Relaxed structures from a DFT study of interstitial Ni at the As core of the 90° Shockley partial in GaAs (F-43m)

They can include metastable forms and reference structures, such as a clean host or a free molecule. Learned potentials proposed many of the starting structures, and made any amorphous part.

The defect in the dipole's cell (As288Ga288Ni, charge -2), relaxed in r2SCAN:
577
Lattice="19.6274 -19.6999 0.0151 21.968 19.6999 -0.0305 0 0 16.0337" pbc="T T T"
As 20.427 -16.823 0.012
Ga 22.716 -15.99 0.012
As 22.621 -13.532 0.008
Ga 17.981 -12.722 0.009
As 10.973 -10.265 0.015
As 17.959 -10.26 0.007
Ga 20.28 -9.438 0.005
As 20.319 -6.981 0.008
As 27.213 -6.967 -0.001
Ga 22.637 -6.151 0.003
Ga 29.518 -6.161 0.009
Ga 8.597 -6.114 0.014
Ga 15.698 -6.147 0
As 36.268 -3.833 -0.002
As 8.506 -3.656 0.016
As 22.754 -3.698 0.006
As 29.584 -3.708 0.009
Ga 3.818 -2.86 0.014
Ga 18.187 -2.875 0.002
As 18.52 -0.431 0.002
As 25.365 -0.412 -0.004
As 38.317 -0.446 -0.003
Ga 1.133 0.42 0.031
As 35.404 2.783 -0.011
As 21.132 2.865 -0.002
As 28.108 2.86 -0.011
As 14.353 3.001 -0.01
Ga 30.508 3.614 0.019
Ga 16.637 3.745 -0.001
Ga 23.465 3.702 -0.004
Ga 37.717 3.687 -0.018
As 30.571 6.115 0.02
As 16.709 6.179 0
As 23.577 6.161 -0.004
Ga 32.912 6.936 -0.016
Ga 19.004 6.983 -0.005
Ga 25.906 6.982 0
As 19.027 9.429 -0.004
As 25.943 9.445 -0.005
Ga 14.433 10.208 0.01
Ga 21.323 10.261 -0.01
Ga 28.269 10.269 0.002
As 14.414 12.643 0.04
As 21.288 12.715 -0.014
As 28.246 12.734 -0.011
Ga 16.708 13.437 -0.009
Ga 23.588 13.545 -0.015
As 23.485 15.999 -0.021
Ga 18.877 16.786 -0.011
As 3.469 -0.409 0.083
Ga 7.911 0.404 0.057
Ga 31.911 -3.029 0.194
Ga 13.881 0.618 0.271
As 32.518 -0.672 0.825
Ga 11.639 0.613 1.304
As 34.799 -0.673 1.813
Ga 12.177 -6.053 1.941
As 12.24 -3.569 1.852
As 28.732 -0.44 1.922
As 10.962 2.935 1.895
Ga 8.7 7.022 1.944
As 16.972 -16.823 2.01
Ga 19.275 -15.986 2.016
As 19.162 -13.533 2.011
As 26.042 -13.498 1.988
Ga 14.451 -12.76 2.013
Ga 21.468 -12.712 2.009
As 14.457 -10.273 2.006
As 21.437 -10.257 2.007
As 28.304 -10.248 1.986
Ga 30.615 -9.496 1.995
Ga 9.812 -9.393 2.022
Ga 16.791 -9.441 2.014
Ga 23.74 -9.423 2.007
As 30.61 -7.072 1.998
As 16.835 -6.972 2.019
As 23.772 -6.973 2.005
As 9.828 -6.898 2.013
Ga 19.172 -6.158 2.014
Ga 26.08 -6.155 1.999
As 5.032 -3.662 2.026
As 19.297 -3.698 2.022
As 26.17 -3.702 1.995
Ga 35.147 -3.09 2.022
Ga 21.634 -2.862 2.009
Ga 28.478 -2.898 2.002
Ga 14.682 -2.813 1.98
As 21.91 -0.411 2.018
Ga 17.492 0.403 2.034
Ga 24.244 0.432 1.983
Ga 39.336 0.431 2.009
As 4.234 2.877 2.001
As 17.709 2.859 2.003
As 24.605 2.878 2.004
Ga 34.127 3.544 1.994
Ga 20.013 3.691 2.006
Ga 26.978 3.688 2.003
Ga 6.487 3.761 1.961
Ga 13.205 3.822 1.967
As 20.125 6.146 2.001
As 34.083 6.056 1.984
As 13.265 6.241 1.997
As 27.069 6.157 2.007
Ga 15.573 6.979 2.003
Ga 22.433 6.984 2.001
Ga 29.421 6.959 2.024
As 15.584 9.412 2.011
As 22.473 9.443 1.997
As 29.453 9.447 2.009
Ga 17.878 10.224 2.005
Ga 24.786 10.276 1.998
As 17.85 12.665 2.007
As 24.765 12.737 1.993
Ga 20.129 13.514 1.996
Ga 27.082 13.578 1.997
As 20.031 15.965 1.99
Ga 22.304 16.814 1.986
As 22.009 19.273 2.003
Ga 32.909 -6.329 2.099
Ga 7.351 -2.786 2.064
As 15.202 -0.402 2.061
Ga 4.66 0.43 2.071
As 31.667 2.78 2.076
As 32.887 -3.911 2.211
As 7.042 -0.332 2.205
Ga 30.989 0.409 2.392
As 11.75 -0.36 3.633
Ga 11.192 -2.749 3.913
As 38.127 -0.438 3.932
Ga 27.651 0.395 3.921
Ga 35.753 0.399 3.895
Ga 9.851 3.809 3.925
As 9.841 6.239 3.941
As 20.434 -16.822 4.021
Ga 22.725 -15.99 4.023
As 15.667 -13.549 4.013
As 22.613 -13.54 4.015
Ga 17.989 -12.722 4.014
Ga 24.904 -12.714 4.008
As 10.975 -10.266 4.02
As 17.966 -10.262 4.013
As 24.863 -10.269 4.008
Ga 27.16 -9.467 3.997
Ga 13.298 -9.394 4.002
Ga 20.286 -9.441 4.012
As 20.327 -6.984 4.012
As 27.16 -7.035 4.004
As 13.321 -6.903 3.982
Ga 29.472 -6.32 4.003
Ga 15.677 -6.114 4.022
Ga 22.642 -6.15 4.008
Ga 8.675 -5.999 4.024
As 29.458 -3.908 3.989
As 36.271 -3.8 4.044
As 22.761 -3.696 4.007
As 15.772 -3.647 4.033
As 8.703 -3.49 4.031
Ga 3.796 -2.871 4.021
Ga 18.154 -2.856 4.024
Ga 25.078 -2.866 3.998
As 3.464 -0.415 4.027
As 25.335 -0.414 3.99
Ga 1.15 0.426 4.016
Ga 14.047 0.395 4.048
Ga 20.831 0.418 4.048
As 28.131 2.833 4.019
As 35.411 2.841 3.982
As 14.275 2.869 3.957
As 21.137 2.868 4.012
As 7.568 3.004 3.991
Ga 16.574 3.673 3.999
Ga 23.468 3.708 4.005
Ga 37.742 3.69 3.977
As 16.68 6.125 4.003
As 30.581 6.103 4.05
As 23.585 6.17 4.005
Ga 32.929 6.935 3.997
Ga 12.133 7.021 4
Ga 18.98 6.95 4.004
Ga 25.915 7.001 4.003
As 12.128 9.446 4.004
As 19.017 9.4 4.004
As 25.965 9.47 4
Ga 14.446 10.177 4.028
Ga 21.312 10.245 4.002
Ga 28.296 10.316 4.002
As 21.283 12.7 3.999
As 28.306 12.799 3.996
Ga 16.706 13.457 4.019
Ga 23.58 13.535 3.996
As 23.472 15.988 3.992
Ga 18.875 16.807 3.985
As 18.492 -0.411 4.09
Ga 30.558 3.611 4.091
As 14.439 12.598 4.062
Ga 31.681 -3.051 4.189
Ga 8.075 0.617 4.291
As 31.143 -0.642 4.685
Ga 10.31 0.606 5.329
As 28.871 -0.609 5.786
As 34.807 -0.485 5.909
As 10.934 2.93 5.907
As 16.952 -16.83 6.02
Ga 19.261 -15.999 6.024
As 19.153 -13.542 6.023
As 26.039 -13.496 6.026
Ga 14.497 -12.71 6.017
Ga 21.461 -12.721 6.022
As 21.428 -10.265 6.019
As 28.307 -10.252 6.001
As 14.48 -10.239 6.004
Ga 30.611 -9.475 6.026
Ga 9.814 -9.394 6.024
Ga 16.811 -9.427 6.016
Ga 23.731 -9.436 6.011
As 16.853 -6.967 6.011
As 23.758 -6.987 6.015
As 30.604 -7.048 6.032
As 9.827 -6.901 6.026
Ga 19.188 -6.154 6.016
Ga 26.065 -6.189 6.012
Ga 12.174 -6.055 6.007
As 5.008 -3.691 6.016
As 19.317 -3.7 6.014
As 26.132 -3.744 6.012
As 12.227 -3.566 6.006
Ga 28.437 -3.014 5.984
Ga 21.656 -2.864 6.016
Ga 35.085 -2.948 6.004
Ga 7.313 -2.807 6.015
As 21.977 -0.417 6.026
Ga 24.3 0.436 6.015
Ga 39.261 0.414 5.954
As 4.229 2.883 6.017
As 17.682 2.859 6.015
As 24.608 2.885 6.01
Ga 13.225 3.717 5.971
Ga 19.999 3.682 6.01
Ga 26.97 3.699 5.998
Ga 34.224 3.674 6.023
Ga 6.492 3.764 6.021
As 20.117 6.14 6.01
As 34.146 6.144 6.001
As 13.251 6.166 5.991
As 27.068 6.166 6.007
Ga 15.557 6.939 6.01
Ga 8.704 7.011 5.963
Ga 22.427 6.977 6.006
Ga 29.412 6.984 6.025
As 15.586 9.372 6.021
As 22.469 9.435 6.006
As 29.449 9.462 6.009
Ga 17.875 10.207 6.009
Ga 24.781 10.265 6.002
As 17.856 12.65 6.01
As 24.756 12.723 5.999
Ga 20.128 13.524 6
Ga 27.069 13.557 5.994
As 20.028 15.981 5.993
Ga 22.303 16.827 5.994
As 21.991 19.287 5.979
Ga 32.908 -6.3 6.062
As 32.874 -3.872 6.117
Ga 14.637 -2.784 6.061
As 6.76 -0.396 6.097
Ga 4.484 0.421 6.062
Ga 17.305 0.415 6.084
As 31.896 2.819 6.096
As 14.914 -0.332 6.204
Ga 32.55 0.423 6.343
As 10.202 -0.384 7.637
Ga 10.817 -2.773 7.914
Ga 27.899 0.42 7.948
Ga 35.896 0.354 7.92
Ga 9.866 3.779 7.928
As 20.424 -16.824 8.032
Ga 22.714 -15.992 8.031
As 15.668 -13.542 8.027
As 22.617 -13.535 8.027
Ga 17.988 -12.716 8.03
Ga 24.899 -12.672 8.018
As 10.977 -10.253 8.032
As 17.965 -10.253 8.026
As 24.875 -10.23 8.018
Ga 13.31 -9.42 8.014
Ga 20.285 -9.434 8.025
Ga 27.179 -9.426 8.006
As 20.327 -6.975 8.026
As 27.201 -6.982 8.018
As 13.354 -6.945 7.99
Ga 29.508 -6.192 8.035
Ga 8.598 -6.114 8.033
Ga 15.703 -6.142 8.019
Ga 22.647 -6.147 8.024
As 36.243 -3.795 7.99
As 8.507 -3.656 8.035
As 15.832 -3.686 8.015
As 22.772 -3.689 8.024
As 29.558 -3.744 8.025
Ga 3.819 -2.859 8.033
Ga 18.193 -2.872 8.023
Ga 25.097 -2.856 8.023
As 18.528 -0.428 8.023
As 25.498 -0.413 7.956
As 38.221 -0.441 7.982
Ga 1.124 0.419 8.043
Ga 20.852 0.415 8.014
As 35.426 2.807 8.012
As 7.624 2.885 8.001
As 21.13 2.866 8.014
As 28.174 2.868 7.976
As 14.35 3.002 8.009
Ga 16.634 3.746 8.02
Ga 23.461 3.705 8.011
Ga 37.734 3.694 8.006
As 30.588 6.123 8.016
As 9.834 6.213 7.963
As 16.707 6.179 8.022
As 23.576 6.162 8.012
Ga 12.132 6.991 7.993
Ga 19.001 6.983 8.015
Ga 25.905 6.983 8.011
Ga 32.931 6.953 8.008
As 12.128 9.421 8.006
As 19.028 9.427 8.017
As 25.944 9.445 8.009
Ga 14.44 10.177 8.018
Ga 21.322 10.263 8.009
Ga 28.268 10.273 8.015
As 14.426 12.601 8.035
As 21.289 12.717 8.006
As 28.247 12.736 8.005
Ga 16.695 13.464 7.996
Ga 23.589 13.547 8.004
As 23.487 16.001 7.997
Ga 18.86 16.799 7.992
As 3.463 -0.408 8.098
Ga 7.914 0.404 8.076
Ga 30.58 3.637 8.051
Ga 31.874 -3.024 8.164
Ga 13.878 0.62 8.292
As 32.386 -0.632 8.541
Ga 11.638 0.614 9.325
As 34.692 -0.625 9.803
As 12.241 -3.569 9.87
As 10.961 2.936 9.914
As 16.964 -16.827 10.034
Ga 19.267 -15.989 10.037
As 19.16 -13.535 10.032
As 26.041 -13.497 10.007
Ga 14.453 -12.758 10.032
Ga 21.466 -12.711 10.029
As 14.461 -10.27 10.026
As 21.439 -10.256 10.027
As 28.301 -10.245 10.008
Ga 30.606 -9.482 10.022
Ga 9.815 -9.393 10.043
Ga 16.794 -9.438 10.033
Ga 23.742 -9.42 10.027
As 30.602 -7.057 10.034
As 16.841 -6.968 10.038
As 23.779 -6.969 10.027
As 9.829 -6.898 10.032
Ga 19.179 -6.154 10.033
Ga 12.178 -6.053 9.961
Ga 26.087 -6.147 10.023
As 5.031 -3.663 10.044
As 19.312 -3.694 10.039
As 26.191 -3.695 10.027
Ga 35.104 -3.037 10.003
Ga 21.654 -2.857 10.03
Ga 28.505 -2.893 10.04
Ga 14.683 -2.812 9.998
As 21.972 -0.41 10.014
As 28.789 -0.44 10.022
Ga 24.338 0.423 9.981
Ga 39.295 0.421 9.993
As 4.234 2.878 10.019
As 17.709 2.862 10.022
As 24.62 2.875 10.001
Ga 34.115 3.549 10.009
Ga 20.013 3.692 10.022
Ga 26.989 3.678 10.006
Ga 6.486 3.763 9.98
Ga 13.204 3.824 9.987
As 20.126 6.147 10.018
As 34.088 6.061 10.006
As 13.265 6.242 10.018
As 27.076 6.151 10.004
Ga 8.698 7.025 9.964
Ga 15.572 6.983 10.026
Ga 22.434 6.984 10.018
Ga 29.422 6.963 10.029
As 15.581 9.416 10.035
As 22.473 9.443 10.015
As 29.454 9.448 10.015
Ga 17.872 10.234 10.017
Ga 24.787 10.276 10.013
As 17.84 12.677 10.01
As 24.765 12.736 10.01
Ga 20.121 13.523 10.008
Ga 27.081 13.577 10.014
As 20.017 15.973 9.996
Ga 22.292 16.817 9.996
As 21.981 19.274 10
Ga 32.915 -6.353 10.067
As 32.891 -3.962 10.137
Ga 7.35 -2.786 10.082
As 15.202 -0.402 10.078
Ga 4.657 0.43 10.086
Ga 17.492 0.405 10.051
As 31.669 2.798 10.083
As 7.039 -0.332 10.222
Ga 31.071 0.392 10.291
As 11.75 -0.36 11.651
Ga 11.191 -2.749 11.93
Ga 35.732 0.373 11.856
Ga 9.852 3.812 11.943
As 20.433 -16.821 12.038
Ga 22.724 -15.987 12.04
As 15.654 -13.566 12.033
As 22.618 -13.534 12.033
Ga 17.977 -12.73 12.034
Ga 24.909 -12.701 12.026
As 10.975 -10.274 12.041
As 17.963 -10.268 12.031
As 24.876 -10.252 12.027
Ga 13.295 -9.399 12.022
Ga 20.284 -9.442 12.031
Ga 27.171 -9.433 12.017
As 20.332 -6.984 12.031
As 27.188 -6.995 12.028
As 13.321 -6.906 12
Ga 29.489 -6.211 12.035
Ga 15.677 -6.116 12.039
Ga 22.648 -6.145 12.031
Ga 8.675 -6 12.042
As 29.529 -3.784 12.048
As 36.256 -3.784 12.022
As 22.78 -3.692 12.029
As 15.775 -3.648 12.048
As 8.702 -3.491 12.048
Ga 3.789 -2.871 12.035
Ga 18.158 -2.855 12.037
Ga 25.103 -2.856 12.04
As 3.453 -0.416 12.036
As 25.379 -0.409 12.013
As 38.141 -0.428 11.951
Ga 1.135 0.423 12.016
Ga 20.856 0.414 12.043
As 35.367 2.814 12.008
As 14.277 2.869 11.973
As 21.145 2.866 12.021
As 28.11 2.857 12.023
As 7.569 3.006 12.008
Ga 16.575 3.678 12.018
Ga 23.48 3.699 12.015
Ga 37.705 3.668 12.001
As 16.679 6.132 12.025
As 9.842 6.243 11.959
As 23.592 6.163 12.015
Ga 32.921 6.924 12.022
Ga 12.133 7.029 12.019
Ga 18.98 6.955 12.02
Ga 25.923 6.993 12.012
As 19.013 9.406 12.016
As 12.128 9.455 12.023
As 25.967 9.464 12.012
Ga 14.441 10.204 12.048
Ga 21.31 10.248 12.018
Ga 28.298 10.309 12.017
As 21.277 12.704 12.012
As 28.307 12.793 12.011
Ga 16.695 13.475 12.018
Ga 23.575 13.535 12.01
As 23.464 15.989 12.003
Ga 18.865 16.821 11.993
Ga 31.794 -2.962 12.084
As 32.256 -0.618 12.104
As 18.508 -0.412 12.095
Ga 14.048 0.395 12.064
Ga 27.714 0.405 12.064
Ga 30.513 3.638 12.087
As 30.567 6.125 12.051
As 14.424 12.628 12.074
Ga 8.074 0.618 12.307
Ga 10.309 0.607 13.345
Ni 30.927 0.595 13.557
As 10.936 2.931 13.923
As 16.945 -16.836 14.036
Ga 19.255 -15.999 14.04
As 19.154 -13.542 14.039
As 26.043 -13.491 14.043
Ga 14.454 -12.754 14.033
Ga 21.463 -12.716 14.038
As 14.463 -10.27 14.021
As 21.436 -10.258 14.036
As 28.313 -10.239 14.017
Ga 9.813 -9.397 14.042
Ga 16.795 -9.445 14.032
Ga 23.739 -9.419 14.028
Ga 30.613 -9.449 14.039
As 16.845 -6.98 14.027
As 23.779 -6.967 14.035
As 30.614 -7.018 14.044
As 9.827 -6.903 14.043
Ga 19.181 -6.161 14.031
Ga 12.173 -6.056 14.023
Ga 26.087 -6.137 14.032
As 5.004 -3.694 14.03
As 19.312 -3.706 14.027
As 26.206 -3.689 14.045
As 12.227 -3.567 14.022
Ga 35.132 -3.002 14.039
Ga 21.65 -2.868 14.028
Ga 7.31 -2.807 14.03
Ga 28.505 -2.806 14.026
As 35.057 -0.545 14.002
As 21.964 -0.421 14.034
As 28.921 -0.405 14.003
Ga 24.285 0.429 14.021
Ga 39.287 0.411 13.964
As 4.231 2.885 14.032
As 17.688 2.858 14.028
As 24.606 2.879 14.026
Ga 34.076 3.552 14.029
Ga 13.227 3.718 13.986
Ga 20.007 3.68 14.022
Ga 26.964 3.709 14.022
Ga 6.494 3.768 14.037
As 20.121 6.14 14.023
As 34.101 6.063 14.023
As 13.253 6.167 14.005
As 27.065 6.173 14.026
Ga 8.707 7.022 13.979
Ga 15.554 6.956 14.029
Ga 22.433 6.972 14.019
Ga 29.412 6.981 14.049
As 15.578 9.395 14.044
As 22.47 9.432 14.019
As 29.449 9.46 14.029
Ga 17.873 10.214 14.021
Ga 24.783 10.26 14.017
As 17.847 12.656 14.014
As 24.754 12.719 14.012
Ga 20.122 13.525 14.015
Ga 27.068 13.553 14.01
As 20.019 15.981 14.003
Ga 22.297 16.825 14.008
As 22.01 19.286 13.998
Ga 32.91 -6.242 14.089
As 32.875 -3.813 14.12
Ga 14.638 -2.784 14.074
As 6.756 -0.396 14.11
Ga 4.478 0.421 14.073
Ga 17.314 0.413 14.091
As 31.689 2.716 14.088
As 14.92 -0.333 14.216
Ga 32.82 0.12 14.55
As 10.2 -0.384 15.652
Ga 10.816 -2.773 15.929
Ga 27.708 0.421 15.91
Ga 9.867 3.78 15.942
As 15.658 -13.551 16.041
Ga 24.903 -12.666 16.034
As 24.881 -10.223 16.033
Ga 13.303 -9.428 16.027
Ga 27.186 -9.413 16.02
As 13.351 -6.951 16.005
As 15.827 -3.69 16.03
Ga 25.07 -2.855 16.025
Ga 20.84 0.416 16.023
Ga 36.031 0.369 16.004
As 7.625 2.886 16.016
As 9.837 6.215 15.977
Ga 12.135 6.992 16.005
As 12.132 9.422 16.011
